Relaxed surfaces of AlLi2B2 (R-3m)

Miller indices refer to the conventional cell with roughly a = 3.0 Å, c = 24.3 Å. A slab's termination, or an adsorbate's site, needn't be the most stable one. Unless it was free, the lattice is the bulk crystal's, which may come from another functional.

A (0001) slab (2 Al, 4 B and 4 Li atoms), relaxed in r2SCAN+rVV10 with the first 4 atoms held:
10
Lattice="2.9427 0 0 -1.4713 2.5484 0 0 0 27.9214" pbc="T T F"
B 0 0 11.137
B 0 1.699 11.145
Li 1.471 0.849 12.67
Al 0 1.699 15.251
Al 0 0 6.969
Li 1.471 0.849 9.618
Li 0 0 17.844
B 1.471 0.849 19.365
B 0 1.699 19.361
Li 0 0 20.754
